Relaxed surfaces of SnSe (Cmcm)

Miller indices refer to the conventional cell with roughly a = 4.3 Å, b = 12.0 Å, c = 4.3 Å. A slab's termination, or an adsorbate's site, needn't be the most stable one. Unless it was free, the lattice is the bulk crystal's, which may come from another functional.

A (010) slab (6 Se and 6 Sn atoms), relaxed in r2SCAN+rVV10 with the first 4 atoms held:
12
Lattice="4.2242 0 0 0 4.2488 0 0 0 29.0096" pbc="T T F"
Sn 3.168 2.124 13.034
Se 1.056 0 13.271
Se 3.168 2.124 15.738
Sn 1.056 0 15.976
Sn 3.168 0 7.151
Se 1.056 2.124 7.358
Se 3.168 0 9.84
Sn 1.056 2.124 10.055
Sn 3.168 0 18.955
Se 1.056 2.124 19.17
Se 3.168 0 21.652
Sn 1.056 2.124 21.859
